Relaxed structures from a DFT study of the reaction Si-OH + HCl → Si-Cl + H2O of one molecule with one Si-OH bond in amorphous SiO2 with one OH group to six Si (modelled as Si36O75H6)

They can include metastable forms, forms that only their symmetry keeps from distorting, and reference structures, such as a clean host or a free molecule. Many lattices were held, and may come from another functional. Learned potentials proposed many of the starting structures, and made any amorphous part.

A cell of the film with the gas or its products, at a minimum along the reaction's path (1 Cl, 7 H, 75 O and 36 Si atoms), relaxed in r2SCAN+rVV10:
119
Lattice="11.6697 0.0801 -0.1627 0.0801 11.7104 -0.3259 -0.1618 -0.3244 12.2447" pbc="T T T"
O 9.518 11.68 -0.415
O 7.942 6.944 -0.227
H 10.694 6.991 -0.243
O 1.921 2.834 -0.047
Si 1.936 4.436 0.113
O 1.452 8.642 0.158
Si 1.665 1.279 0.252
O 0.104 0.984 0.376
Si 5.353 2.579 0.434
O 9.582 2.535 0.499
O 6.946 2.657 0.633
O 4.85 1.047 0.688
Si 10.269 1.077 0.765
Si 8.24 7.102 1.345
O 4.605 3.533 1.489
O 2.398 0.794 1.619
O 9.679 6.375 1.624
O 2.224 4.751 1.674
Si 1.23 8.655 1.772
O 4.331 10.626 1.794
Si 3.959 0.478 1.936
O 8.418 8.614 1.945
O 0.508 7.24 2.135
O 0.265 9.899 2.127
O 7.007 6.402 2.151
O 10.256 0.795 2.353
Si 3.647 4.484 2.384
O 2.65 8.769 2.527
O 4.402 5.877 2.567
O 5.257 8.331 2.623
Si 10.859 6.752 2.698
Si 4.091 9.417 2.845
Si 5.651 6.799 2.949
H 0.404 10.483 2.886
O 4.352 1.246 3.281
O 11.181 5.413 3.517
Si 8.962 8.839 3.473
O 10.272 7.905 3.684
Si 10.666 1.281 3.83
O 11.028 2.853 3.829
O 3.353 3.711 3.761
O 9.271 10.362 3.857
Si 3.82 2.296 4.372
O 4.183 9.977 4.37
O 0.335 0.361 4.453
Si 10.665 4.267 4.506
O 5.903 6.594 4.539
O 7.842 8.341 4.51
O 7.02 -0.046 4.889
O 9.478 1.055 4.906
O 9.066 4.356 4.85
Si 8.652 11.448 4.902
Cl 2.158 7.054 5.117
O 2.565 1.672 5.154
O 5.104 2.543 5.294
H 6.312 0.095 5.533
Si 6.985 7.382 5.452
Si 1.425 0.65 5.634
O 2.191 10.954 5.75
Si 3.736 10.442 5.847
O 11.431 4.434 5.927
H 1.774 7.75 6.136
Si 8.277 4.737 6.225
O 7.901 6.3 6.209
O 6.989 3.832 6.503
O 6.274 8.323 6.526
O 8.863 11.005 6.455
Si 5.471 3.327 6.639
O 4.581 -0.013 6.688
O 4.428 4.563 6.79
O 0.68 1.358 6.861
O 3.902 9.268 6.951
O 9.294 4.547 7.483
Si 10.916 4.587 7.451
Si 5.103 8.386 7.62
O 11.11 10.305 7.631
Si 9.799 11.267 7.744
O 5.351 2.244 7.841
O 1.084 8.113 7.934
Si 3.907 5.467 8.025
O 4.561 6.927 7.997
Si 4.769 0.77 8.127
O 10.159 1.119 8.067
O 2.3 5.69 8.064
O 11.383 5.982 8.095
Si -0.047 1.71 8.252
O 11.505 3.376 8.324
Si 1.111 6.623 8.607
Si 0.613 9.513 8.645
O 1.91 10.463 8.728
O 3.354 0.868 8.908
O 5.74 9.037 8.941
O 5.806 -0.063 9.028
H 8.157 5.544 9.016
O 9.076 10.977 9.146
O 4.345 4.596 9.297
O 0.809 1.139 9.478
O 7.361 5.801 9.503
Si 2.112 0.205 9.697
Si 5.801 10.412 9.772
O 0.092 9.185 10.146
O 1.184 6.829 10.219
O 4.446 10.417 10.632
O 7.98 1.396 10.723
O 7.093 10.592 10.727
Si 8.327 -0.203 10.844
Si 4.445 4.329 10.865
H 0.465 5.311 11.081
Si 7.24 5.42 11.067
Si 0.364 7.933 11.142
O 4.783 2.756 11.183
O 2.211 0.129 11.302
O 8.073 4.04 11.343
H 4.371 11.102 11.314
O 10.594 7.425 11.402
O 3.025 4.72 11.517
O 5.67 5.213 11.451
Si 8.072 2.528 11.9
O 0.379 4.755 11.874

A cell of the film with the gas or its products, at a minimum along the reaction's path (1 Cl, 7 H, 75 O and 36 Si atoms), relaxed in r2SCAN+rVV10:
119
Lattice="11.6697 0.0801 -0.1627 0.0801 11.7104 -0.3259 -0.1618 -0.3244 12.2447" pbc="T T T"
O 9.517 11.713 -0.411
O 7.965 6.945 -0.213
O 1.969 2.816 -0.098
Si 1.939 4.415 0.1
O 1.481 8.653 0.149
Si 1.671 1.271 0.242
O 0.102 1.034 0.379
Si 5.344 2.599 0.423
O 9.578 2.57 0.486
O 6.938 2.683 0.628
O 4.843 1.067 0.678
Si 10.265 1.112 0.768
Si 8.256 7.093 1.361
O 4.596 3.556 1.476
O 2.398 0.804 1.615
O 2.215 4.762 1.651
O 9.669 6.344 1.688
Si 1.233 8.661 1.754
O 4.335 10.644 1.794
Si 3.962 0.495 1.933
O 8.437 8.606 1.957
O 6.992 6.411 2.139
O 0.516 7.239 2.116
O 0.263 9.908 2.099
O 10.255 0.844 2.357
Si 3.639 4.505 2.374
O 2.645 8.79 2.527
O 4.385 5.902 2.559
O 5.254 8.351 2.635
Si 10.879 6.761 2.712
Si 4.085 9.437 2.847
Si 5.644 6.814 2.943
H 0.383 10.464 2.883
O 4.354 1.272 3.272
Si 8.983 8.837 3.481
O 11.222 5.446 3.567
O 3.345 3.731 3.75
O 10.322 7.943 3.682
Si 10.658 1.311 3.844
O 11.027 2.881 3.868
O 9.253 10.369 3.862
Si 3.822 2.32 4.367
O 4.171 10.005 4.37
O 0.324 0.388 4.47
Si 10.689 4.3 4.55
O 5.902 6.597 4.529
O 7.887 8.294 4.522
O 7.004 -0.037 4.891
O 9.46 1.066 4.905
O 9.09 4.409 4.889
Si 8.636 11.458 4.903
O 2.567 1.693 5.148
Cl 2.2 7.087 5.093
O 5.107 2.567 5.287
H 6.297 0.104 5.536
Si 6.976 7.378 5.455
Si 1.424 0.679 5.639
O 2.184 10.982 5.757
Si 3.729 10.464 5.85
O 11.451 4.446 5.978
H 1.747 7.751 6.107
Si 8.283 4.745 6.263
O 7.837 6.289 6.266
O 7.035 3.778 6.521
O 6.259 8.358 6.489
O 8.844 11.012 6.456
Si 5.495 3.332 6.638
O 4.578 0.007 6.692
O 4.497 4.604 6.779
O 0.695 1.401 6.872
O 3.898 9.296 6.958
O 9.308 4.59 7.521
Si 10.931 4.604 7.5
Si 5.111 8.416 7.609
O 11.088 10.293 7.631
Si 9.787 11.266 7.741
O 5.321 2.262 7.844
O 1.062 8.104 7.884
O 10.156 1.116 8.048
Si 3.935 5.494 8.004
O 2.327 5.697 7.987
O 4.579 6.958 8.002
Si 4.75 0.785 8.134
O 11.426 5.968 8.181
Si -0.053 1.709 8.26
O 11.481 3.371 8.382
Si 1.169 6.63 8.601
Si 0.595 9.487 8.63
O 1.887 10.449 8.711
O 3.331 0.861 8.913
O 5.778 9.068 8.916
O 5.79 -0.031 9.047
H 8.154 5.674 9.027
O 9.066 10.995 9.149
O 4.341 4.624 9.29
O 0.79 1.124 9.49
O 7.333 5.845 9.511
Si 2.092 0.181 9.693
Si 5.801 10.428 9.772
O 0.092 9.144 10.133
O 1.377 6.895 10.18
O 4.436 10.386 10.619
O 7.973 1.417 10.719
O 7.084 10.618 10.738
Si 8.322 -0.182 10.848
Si 4.436 4.354 10.856
Si 7.231 5.446 11.071
Si 0.452 7.885 11.107
O 4.781 2.781 11.171
H -0.108 4.273 11.166
O 2.19 0.088 11.3
O 8.068 4.059 11.324
H 4.327 11.062 11.302
O 10.715 7.285 11.358
O 3.006 4.728 11.503
O 5.661 5.235 11.453
H 10.789 6.452 11.85
Si 8.06 2.551 11.892
O 0.323 4.678 11.931

A cell of the film with the gas or its products, at a minimum along the reaction's path (1 Cl, 7 H, 75 O and 36 Si atoms), relaxed in r2SCAN+rVV10:
119
Lattice="11.6697 0.0801 -0.1627 0.0801 11.7104 -0.3259 -0.1618 -0.3244 12.2447" pbc="T T T"
O 9.495 11.637 -0.381
O 7.778 6.873 -0.133
H 10.615 7.096 -0.076
Si 1.906 4.408 0.173
O 0.105 0.888 0.254
Si 1.665 1.251 0.266
O 1.401 8.628 0.389
Si 5.345 2.546 0.521
O 9.588 2.494 0.515
O 1.877 2.817 0.483
Si 10.292 1.042 0.738
O 6.943 2.562 0.707
O 4.789 1.044 0.829
Si 8.183 6.985 1.415
O 2.324 0.399 1.515
O 4.628 3.582 1.52
O 2.36 5.06 1.582
O 9.634 6.257 1.583
H 1.277 10.817 1.571
O 4.441 10.527 1.858
Si 3.901 0.332 1.99
O 8.345 8.509 1.995
O 0.32 7.219 2.067
Si 1.359 8.478 2.077
O 0.787 10.175 2.15
O 10.42 0.771 2.328
O 7.066 6.228 2.334
O 2.963 8.43 2.312
Si 3.641 4.527 2.403
Si 10.765 6.637 2.707
O 5.476 8.251 2.736
O 4.475 5.801 2.848
Si 4.228 9.258 2.849
H 0.694 10.585 3.049
Si 5.745 6.71 3.141
O 4.045 1.128 3.361
O 11.211 5.316 3.486
Si 8.882 8.751 3.522
O 3.114 3.629 3.633
O 10.045 7.653 3.745
Si 10.793 1.238 3.83
O 9.353 10.256 3.828
O 11.099 2.812 3.906
O 0.523 0.367 4.392
Si 3.707 2.329 4.377
Cl 1.107 8.602 4.364
O 4.141 9.838 4.364
Si 10.703 4.233 4.55
O 7.744 8.473 4.622
O 5.96 6.584 4.742
O 9.628 0.927 4.897
O 9.099 4.311 4.873
Si 8.786 11.342 4.917
O 7.162 -0.028 4.963
O 5.093 2.699 5.098
H 6.516 11.546 5.263
O 2.588 1.801 5.403
Si 7.045 7.421 5.604
Si 1.478 0.672 5.701
Si 3.76 10.346 5.845
O 2.283 11.026 5.854
O 11.45 4.494 5.966
Si 8.315 4.762 6.23
O 8.08 6.358 6.219
O 4.792 11.552 6.296
Si 5.462 3.354 6.523
O 6.954 3.95 6.451
O 9.017 10.877 6.461
O 0.506 1.299 6.801
O 4.357 4.525 6.776
O 6.359 8.282 6.755
O 3.908 9.163 6.94
O 9.297 4.523 7.506
Si 10.922 4.598 7.498
O 5.415 2.174 7.639
Si 5.073 8.326 7.718
O 11.189 10.293 7.815
Si 9.84 11.192 7.818
Si 4.837 0.717 8.011
Si 11.568 1.758 8.078
Si 3.898 5.388 8.067
O 4.577 6.841 8.065
O 1.134 8.088 8.126
O 10.117 1.068 8.167
O 2.304 5.648 8.197
O 11.4 5.951 8.215
O 11.478 3.339 8.32
O 3.396 0.863 8.747
Si 1.125 6.599 8.763
Si 0.698 9.492 8.817
O 1.998 10.451 8.863
O 5.827 -0.083 9.002
H 8.104 5.527 9.106
O 5.571 9.028 9.072
O 9.029 10.902 9.176
O 4.399 4.436 9.266
O 0.855 1.13 9.392
Si 2.19 0.262 9.637
O 7.288 5.755 9.574
Si 5.747 10.447 9.803
O 0.209 9.205 10.339
O 1.177 6.783 10.389
Si 8.38 11.461 10.545
O 4.406 10.597 10.672
O 7.968 1.354 10.76
Si 4.403 4.168 10.838
O 7.044 10.579 10.761
Si 7.134 5.352 11.129
O 2.334 0.446 11.232
O 4.795 2.626 11.234
H 0.326 5.244 11.207
Si 0.392 7.92 11.326
H 4.4 11.306 11.333
O 7.993 3.988 11.41
O 2.91 4.456 11.358
O 5.558 5.112 11.48
O 10.577 7.432 11.471
Si 8.048 2.473 11.948
O 0.302 4.56 11.897

A cell of the film after the reaction, with the volatile product taken out (1 Cl, 5 H, 74 O and 36 Si atoms), relaxed in r2SCAN+rVV10:
116
Lattice="11.6697 0.0801 -0.1627 0.0801 11.7104 -0.3259 -0.1618 -0.3244 12.2447" pbc="T T T"
O 9.526 11.711 -0.351
O 2.048 2.759 -0.064
O 7.976 6.899 -0.137
O 1.756 8.255 0.127
Si 1.963 4.347 0.194
Si 1.666 1.242 0.322
O 0.085 1.102 0.458
Si 5.314 2.564 0.482
O 9.539 2.569 0.56
O 4.802 1.031 0.742
O 6.908 2.628 0.682
Si 10.246 1.125 0.838
Si 8.253 7.026 1.442
O 4.604 3.521 1.559
O 2.37 0.801 1.714
Si 1.374 8.385 1.695
O 2.205 4.658 1.76
O 9.663 6.269 1.783
Cl 0.149 9.983 1.882
O 4.25 10.595 1.865
Si 3.929 0.461 2.009
O 8.426 8.534 2.049
O 6.975 6.346 2.199
O 0.568 7.06 2.157
O 10.225 0.802 2.416
Si 3.65 4.46 2.466
O 4.364 5.882 2.616
O 2.672 8.622 2.621
O 5.279 8.33 2.698
Si 10.894 6.692 2.774
Si 4.076 9.38 2.924
Si 5.637 6.78 3.001
O 4.363 1.223 3.343
Si 9.009 8.762 3.561
O 11.237 5.433 3.705
O 10.405 7.945 3.679
O 10.901 2.87 3.841
Si 10.616 1.282 3.907
O 3.413 3.701 3.861
O 9.208 10.298 3.949
O 4.131 9.942 4.447
Si 3.853 2.266 4.455
O 0.291 0.459 4.605
Si 10.65 4.251 4.612
O 5.881 6.577 4.591
O 8.001 8.106 4.625
O 7.052 11.564 4.692
O 9.404 1.022 4.952
O 9.067 4.444 4.972
Si 8.62 11.399 4.99
O 2.59 1.659 5.231
O 5.148 2.469 5.374
Si 6.972 7.307 5.542
H 6.287 0.059 5.667
Si 1.426 0.67 5.736
O 2.163 10.951 5.824
Si 3.693 10.41 5.934
O 11.438 4.253 6.031
Si 8.276 4.684 6.374
O 7.703 6.183 6.428
O 6.278 8.362 6.522
O 8.885 10.969 6.538
O 7.112 3.612 6.619
Si 5.554 3.236 6.72
O 4.539 -0.055 6.808
O 4.624 4.554 6.84
O 0.785 1.387 7.023
O 3.89 9.212 7.009
Si 10.954 4.536 7.547
O 9.334 4.565 7.604
Si 5.138 8.381 7.659
O 2.394 5.712 7.76
O 11.102 10.244 7.779
Si 9.816 11.23 7.83
O 5.319 2.203 7.941
O 1.104 8.105 7.865
Si 3.978 5.458 8.008
O 10.196 1.077 8.121
O 11.492 5.944 8.078
O 4.668 6.901 8.057
Si 4.734 0.735 8.242
Si -0.02 1.683 8.377
O 11.495 3.348 8.498
Si 1.243 6.601 8.46
Si 0.661 9.432 8.69
O 1.919 10.442 8.758
O 5.792 9.036 8.971
O 5.788 -0.073 9.143
O 3.34 0.848 9.059
H 8.19 5.73 9.099
O 9.061 10.975 9.222
O 4.207 4.603 9.348
O 0.791 1.099 9.63
O 7.352 5.845 9.567
Si 2.093 0.146 9.804
Si 5.809 10.378 9.855
O 1.509 6.729 10.055
O 0.282 9.019 10.22
O 4.449 10.317 10.71
O 7.958 1.389 10.778
O 7.094 10.576 10.82
Si 8.318 -0.205 10.917
Si 4.405 4.348 10.911
Si 7.225 5.429 11.119
Si 0.644 7.676 11.071
O 4.763 2.778 11.238
H -0.078 4.106 11.253
O 10.892 7.122 11.35
O 2.159 -0.007 11.412
O 8.026 4.026 11.375
H 4.342 10.989 11.399
O 5.643 5.243 11.455
O 3.016 4.729 11.64
H 10.966 6.268 11.808
Si 8.026 2.523 11.951
O 0.328 4.557 12.007

A cell of the film after the reaction, with the volatile product taken out (1 Cl, 5 H, 74 O and 36 Si atoms), relaxed in r2SCAN+rVV10:
116
Lattice="11.6697 0.0801 -0.1627 0.0801 11.7104 -0.3259 -0.1618 -0.3244 12.2447" pbc="T T T"
O 9.529 11.71 -0.352
O 2.053 2.761 -0.06
O 7.978 6.904 -0.143
O 1.757 8.248 0.128
Si 1.966 4.35 0.191
Si 1.668 1.244 0.322
O 0.087 1.103 0.456
Si 5.314 2.563 0.484
O 9.539 2.566 0.572
O 4.802 1.031 0.745
O 6.908 2.628 0.689
Si 10.248 1.121 0.839
Si 8.256 7.029 1.436
O 4.601 3.522 1.558
O 2.37 0.797 1.713
Si 1.383 8.382 1.699
O 2.204 4.666 1.757
O 9.668 6.275 1.777
Cl 0.171 9.989 1.894
O 4.253 10.594 1.869
Si 3.929 0.459 2.011
O 8.427 8.536 2.047
O 6.98 6.345 2.191
O 0.571 7.062 2.163
O 10.23 0.792 2.416
Si 3.648 4.464 2.462
O 4.367 5.884 2.611
O 2.685 8.611 2.621
O 5.29 8.331 2.702
Si 10.894 6.694 2.774
Si 4.084 9.378 2.926
Si 5.643 6.778 2.997
O 4.356 1.223 3.347
Si 9.008 8.764 3.56
O 11.233 5.433 3.703
O 10.403 7.946 3.682
O 10.899 2.869 3.831
Si 10.618 1.28 3.905
O 3.406 3.704 3.857
O 9.208 10.3 3.948
O 4.136 9.939 4.449
Si 3.849 2.271 4.455
O 0.295 0.462 4.604
Si 10.647 4.248 4.606
O 5.889 6.565 4.585
O 7.996 8.111 4.623
O 7.055 11.567 4.691
O 9.408 1.022 4.952
O 9.065 4.439 4.968
Si 8.622 11.401 4.99
O 2.589 1.668 5.24
O 5.146 2.479 5.37
Si 6.972 7.303 5.538
H 6.29 0.077 5.662
Si 1.428 0.671 5.738
O 2.167 10.952 5.821
Si 3.697 10.411 5.935
O 11.435 4.244 6.025
Si 8.276 4.683 6.37
O 7.71 6.184 6.424
O 6.27 8.353 6.517
O 8.886 10.971 6.538
O 7.111 3.614 6.618
Si 5.551 3.243 6.718
O 4.541 -0.053 6.809
O 4.627 4.565 6.839
O 0.782 1.38 7.027
O 3.891 9.216 7.014
Si 10.954 4.534 7.54
O 9.334 4.561 7.601
Si 5.139 8.383 7.661
O 2.394 5.715 7.762
O 11.096 10.243 7.787
Si 9.812 11.23 7.833
O 5.313 2.209 7.938
O 1.102 8.107 7.868
Si 3.978 5.463 8.011
O 10.194 1.078 8.126
O 11.489 5.945 8.064
O 4.665 6.908 8.072
Si 4.731 0.74 8.241
Si -0.022 1.684 8.38
O 11.495 3.351 8.496
Si 1.239 6.601 8.458
Si 0.66 9.434 8.695
O 1.915 10.447 8.757
O 5.805 9.045 8.963
O 5.783 -0.063 9.149
O 3.335 0.854 9.055
H 8.203 5.683 9.094
O 9.051 10.977 9.222
O 4.207 4.599 9.346
O 0.789 1.104 9.635
O 7.37 5.833 9.563
Si 2.09 0.15 9.803
Si 5.809 10.383 9.855
O 1.494 6.721 10.056
O 0.287 9.02 10.226
O 4.444 10.306 10.701
O 7.962 1.394 10.784
O 7.088 10.585 10.825
Si 8.316 -0.201 10.919
Si 4.411 4.347 10.91
Si 7.232 5.428 11.117
Si 0.64 7.674 11.075
O 4.768 2.778 11.238
H -0.051 4.138 11.217
O 2.163 -0.004 11.411
O 8.032 4.027 11.388
O 5.649 5.245 11.448
O 10.886 7.13 11.358
H 4.319 10.974 11.389
O 3.023 4.729 11.638
H 10.951 6.276 11.817
Si 8.028 2.524 11.96
O 0.334 4.562 11.997

A cell of the film with the gas or its products, at a minimum along the reaction's path (1 Cl, 7 H, 75 O and 36 Si atoms), relaxed in r2SCAN+rVV10:
119
Lattice="12.1212 -0.1404 -0.359 -0.1419 11.7578 -0.3131 -0.3611 -0.3112 11.8695" pbc="T T T"
O 9.276 9.416 -0.398
O 7.987 0.97 -0.14
O 0.464 0.095 0.086
Si 7.6 4.496 0.093
Si 1.988 0.627 0.19
O 10.526 1.548 0.176
O 8.757 3.453 0.517
O 7.946 6.03 0.467
Si 9.037 1.867 0.701
O 1.876 2.159 0.674
Si 2.215 3.73 0.684
O 6.215 4.053 0.749
O 2.58 11.405 0.952
O 3.571 7.361 1.098
Si 9.77 9.288 1.128
O 11.377 9.225 1.202
O 3.699 3.855 1.261
O 1.21 4.612 1.597
Si 7.967 6.947 1.816
O 9.258 7.911 1.785
Si 5.125 4.142 1.91
O 6.703 7.989 1.906
O 9.242 10.596 1.889
O 8.98 1.447 2.261
O 0.355 7.062 2.254
Si 2.075 10.932 2.429
O 5.067 5.635 2.521
O 1.628 9.374 2.528
Si 3.944 6.804 2.575
Si 0.197 8.62 2.64
Si 1.125 5.735 2.762
O 5.552 3.02 2.964
O 8.047 5.882 3.027
O 0.949 0.11 3.102
Si 9.366 0.143 3.143
O 5.752 10.297 3.053
O 2.606 6.199 3.249
Si 6.044 8.699 3.211
O 4.612 7.98 3.471
O 3.246 11.111 3.501
H 7.233 11.318 3.58
O 11.637 8.628 3.751
O 10.76 0.346 3.923
O 0.347 2.506 4.019
O 0.302 5.13 4.01
H 7.876 6.101 3.95
Si 4.736 11.12 4.07
O 3.32 2.456 4.163
O 8.227 -0.14 4.265
Si 0.197 0.92 4.263
Si 4.939 2.383 4.304
O 5.464 0.859 4.397
O 7.106 8.568 4.418
Si 0.176 3.827 4.936
H 2.804 2.525 4.977
O 10.838 3.579 5.284
Si 11.132 8.747 5.278
O 9.537 9.091 5.369
O 5.489 3.233 5.55
O 4.727 10.434 5.526
H 8.091 0.674 5.648
O 0.884 0.564 5.686
Si 8.02 8.643 5.74
H 5.546 10.354 6.039
O 1.347 3.895 6.061
O 11.415 7.364 6.066
O 8.032 7.119 6.284
O -0.115 10.023 6.37
Si 0.425 11.492 6.724
Cl 7.977 1.333 6.781
Si 10.419 3.999 6.79
O 8.972 4.716 6.838
O 7.272 9.637 6.814
Si 4.913 3.704 6.969
O 4.753 5.312 7.049
O 3.456 2.97 7.159
O 11.576 5.049 7.272
O 11.514 0.338 7.508
Si 1.973 3.542 7.512
H 5.47 5.804 7.483
Si 8.531 6.15 7.478
Si 11.376 6.629 7.51
O 1.783 11.479 7.613
O 10.506 2.77 7.82
O 5.922 3.2 8.127
O 9.88 6.778 8.144
Si 11.668 1.755 8.275
O 1.015 2.473 8.255
Si 7.242 9.783 8.448
O 7.28 6.022 8.482
O 2.222 4.746 8.566
O 0.379 7.312 8.876
O 8.635 9.095 8.906
O 3.651 10.228 8.961
O 7.124 11.318 8.984
O 5.953 9.012 9.091
Si 2.19 10.892 9.061
H 7.273 5.358 9.2
O 1.061 9.795 9.396
Si 5.689 3.141 9.712
O 11.529 1.497 9.854
O 9.938 11.037 9.936
Si 2.899 4.684 10.035
Si 0.458 8.452 10.023
Si 4.755 9.652 9.999
O 4.247 3.78 10.059
O 11.056 8.613 10.095
Si 9.678 9.447 10.09
O 5.763 1.609 10.202
O 6.919 4.037 10.359
O 3.286 6.178 10.49
O 2.335 0.218 10.596
Si 6.555 0.258 10.595
Si 10.982 0.424 10.928
O 5.377 10.897 10.853
O 4.054 8.606 11.004
O 1.825 4.024 11.054
O 1.449 7.951 11.209
Si 2.992 7.457 11.425

A cell of the film with the gas or its products, at a minimum along the reaction's path (1 Cl, 7 H, 75 O and 36 Si atoms), relaxed in r2SCAN+rVV10:
119
Lattice="12.1212 -0.1404 -0.359 -0.1419 11.7578 -0.3131 -0.3611 -0.3112 11.8695" pbc="T T T"
O 9.29 9.615 -0.293
O 7.939 0.944 -0.152
O 0.448 0.077 0.081
O 10.495 1.5 0.138
Si 7.601 4.444 0.077
Si 1.969 0.62 0.192
O 8.746 3.399 0.527
O 7.953 5.971 0.458
Si 9.014 1.808 0.686
O 1.83 2.152 0.673
Si 2.196 3.716 0.672
O 6.202 3.998 0.706
O 2.58 11.408 0.947
O 3.547 7.367 1.125
O 3.684 3.805 1.248
Si 9.765 9.311 1.216
O 11.377 9.284 1.274
O 1.211 4.628 1.579
O 9.305 7.849 1.708
Si 8.01 6.896 1.797
Si 5.116 4.114 1.868
O 6.747 7.928 1.902
O 8.966 1.357 2.234
O 0.397 7.092 2.243
O 9.168 10.472 2.153
Si 2.104 10.958 2.441
O 5.073 5.61 2.459
Si 3.956 6.778 2.579
O 1.647 9.404 2.571
Si 0.219 8.641 2.666
Si 1.133 5.746 2.752
O 5.553 3.021 2.948
O 5.713 10.217 2.922
O 8.11 5.845 3.021
O 0.985 0.146 3.105
Si 9.338 0.134 3.23
Si 6.073 8.663 3.183
O 2.623 6.165 3.259
O 4.662 7.91 3.493
O 3.294 11.157 3.49
O 11.657 8.593 3.777
O 10.784 0.344 3.92
H 7.975 6.083 3.946
O 0.354 2.527 4.025
O 0.289 5.147 3.989
Si 4.816 11.082 3.975
H 7.351 0.46 4.247
O 3.368 2.318 4.178
O 5.61 0.817 4.271
Si 0.212 0.939 4.262
Si 4.987 2.322 4.271
O 8.239 0.081 4.418
O 7.124 8.603 4.408
Si 0.181 3.853 4.933
H 2.877 2.236 5.008
O 10.846 3.6 5.29
Si 11.142 8.752 5.295
O 9.546 9.099 5.376
O 5.527 3.122 5.549
O 4.824 10.457 5.46
O 0.913 0.588 5.684
Si 8.028 8.639 5.733
H 8.361 0.71 5.954
H 5.648 10.37 5.964
O 1.344 3.947 6.059
O 11.427 7.388 6.108
O 8.041 7.104 6.249
O -0.113 10.049 6.356
Si 0.429 11.513 6.716
Si 10.429 4.017 6.797
O 8.973 4.714 6.838
O 7.299 9.602 6.848
Si 4.909 3.678 6.922
O 4.745 5.286 6.902
Cl 7.954 1.377 7.005
O 3.449 2.955 7.123
O 11.575 5.068 7.294
H 5.424 5.804 7.364
O 11.51 0.368 7.48
Si 1.982 3.558 7.492
Si 8.519 6.149 7.465
Si 11.363 6.644 7.543
O 1.771 11.48 7.624
O 10.52 2.79 7.828
O 5.899 3.235 8.116
O 9.854 6.79 8.146
O 1.025 2.488 8.239
Si 11.682 1.772 8.268
O 7.255 6.023 8.452
Si 7.218 9.738 8.481
O 2.251 4.752 8.553
O 0.345 7.318 8.934
O 8.58 9.046 9.017
O 3.581 10.162 8.972
O 7.097 11.278 8.993
O 5.904 8.986 9.09
Si 2.144 10.877 9.074
H 7.253 5.363 9.173
O 0.976 9.819 9.414
Si 5.681 3.14 9.699
O 11.556 1.498 9.846
O 9.966 11.034 9.846
Si 2.892 4.682 10.037
Si 4.712 9.629 10.002
O 4.254 3.799 10.068
Si 0.414 8.468 10.072
Si 9.657 9.473 10.144
O 5.742 1.597 10.156
O 11.011 8.593 10.176
O 6.937 4.002 10.341
O 3.238 6.177 10.516
O 2.321 0.212 10.599
Si 6.513 0.241 10.578
O 5.316 10.898 10.829
Si 10.984 0.41 10.892
O 1.815 3.995 11.034
O 4.049 8.588 11.034
O 1.435 7.988 11.241
Si 2.967 7.46 11.453

A cell of the film with the gas or its products, at a minimum along the reaction's path (1 Cl, 7 H, 75 O and 36 Si atoms), relaxed in r2SCAN+rVV10:
119
Lattice="12.1212 -0.1404 -0.359 -0.1419 11.7578 -0.3131 -0.3611 -0.3112 11.8695" pbc="T T T"
O 9.315 9.821 -0.221
O 0.453 0.155 0.061
O 10.535 1.638 0.083
Si 7.592 4.486 0.087
Si 1.987 0.644 0.186
O 7.95 6.032 0.407
O 8.732 3.444 0.54
Si 9.036 1.851 0.63
Si 2.213 3.752 0.635
O 1.898 2.178 0.673
O 6.2 4.088 0.758
O 2.554 11.396 0.939
O 3.622 7.331 1.134
O 3.685 3.91 1.234
Si 9.704 9.48 1.313
O 11.313 9.393 1.427
O 1.197 4.674 1.495
O 9.226 7.978 1.683
Si 8.006 6.94 1.763
Si 5.108 4.117 1.917
O 6.686 7.903 1.944
O 8.949 1.293 2.122
O 0.361 7.135 2.165
O 9.081 10.592 2.27
Si 2.066 10.978 2.438
O 5.052 5.571 2.62
Si 3.944 6.759 2.615
O 1.588 9.436 2.611
Si 1.096 5.784 2.672
Si 0.171 8.65 2.709
O 5.498 2.922 2.909
O 8.17 5.848 2.94
O 1.022 0.251 3.109
O 5.797 10.211 3.113
O 2.567 6.199 3.232
Si 6.057 8.596 3.262
Si 9.287 0.325 3.38
O 4.61 7.923 3.534
O 3.297 11.112 3.453
H 7.202 10.851 3.624
O 10.812 0.256 3.942
O 0.261 5.159 3.889
H 8.051 6.012 3.881
O 11.686 8.438 3.857
Si 4.749 11.067 4.083
O 7.901 11.365 4.128
O 3.34 2.337 4.202
O 0.278 2.54 4.185
Si 0.206 0.935 4.314
Si 4.963 2.313 4.293
O 5.528 0.794 4.442
O 7.132 8.496 4.462
Cl 8.695 2.093 4.757
H 7.646 0.377 4.933
Si 0.17 3.962 4.947
H 2.861 2.306 5.041
O 10.87 3.931 5.333
Si 11.176 8.629 5.372
O 9.575 8.974 5.433
O 5.517 3.194 5.516
O 4.684 10.388 5.542
O 0.941 0.485 5.691
Si 8.049 8.553 5.787
O 1.366 4.105 6.037
H 5.479 10.215 6.066
O 11.447 7.281 6.23
O 8.009 7.041 6.341
O -0.078 9.947 6.404
Si 0.471 11.419 6.729
Si 4.934 3.704 6.922
Si 10.4 4.023 6.866
O 7.33 9.57 6.861
O 8.93 4.678 7.008
O 4.822 5.314 6.99
O 3.45 3.017 7.097
O 11.572 0.28 7.512
Si 1.98 3.627 7.452
H 5.515 5.789 7.48
O 11.509 4.999 7.575
Si 8.488 6.13 7.587
O 1.824 11.421 7.625
O 10.464 2.63 7.663
Si 11.335 6.597 7.7
O 1.004 2.519 8.119
O 5.926 3.164 8.085
Si 11.699 1.741 8.191
O 9.813 6.81 8.25
O 2.241 4.799 8.534
Si 7.243 9.761 8.489
O 7.215 6.045 8.568
O 7.055 11.338 8.877
O 3.621 10.153 9.011
O 0.307 7.306 9.082
O 5.945 8.991 9.111
O 8.601 9.126 9.091
Si 2.179 10.86 9.095
H 7.204 5.388 9.293
O 1.011 9.807 9.448
Si 5.678 3.141 9.674
O 11.601 1.57 9.789
O 9.987 11.129 9.822
O 4.271 3.855 10.006
Si 2.898 4.72 10.006
Si 4.759 9.629 10.034
O 5.677 1.603 10.157
Si 0.419 8.5 10.167
Si 9.68 9.585 10.21
O 11.028 8.69 10.277
O 6.919 3.992 10.352
Si 6.524 0.276 10.518
O 3.223 6.213 10.506
O 2.349 0.219 10.599
O 5.393 10.903 10.833
Si 11.012 0.51 10.857
O 1.838 3.989 10.985
O 4.099 8.595 11.076
O 1.47 8.037 11.321
Si 2.998 7.476 11.482
O 7.647 0.708 11.572
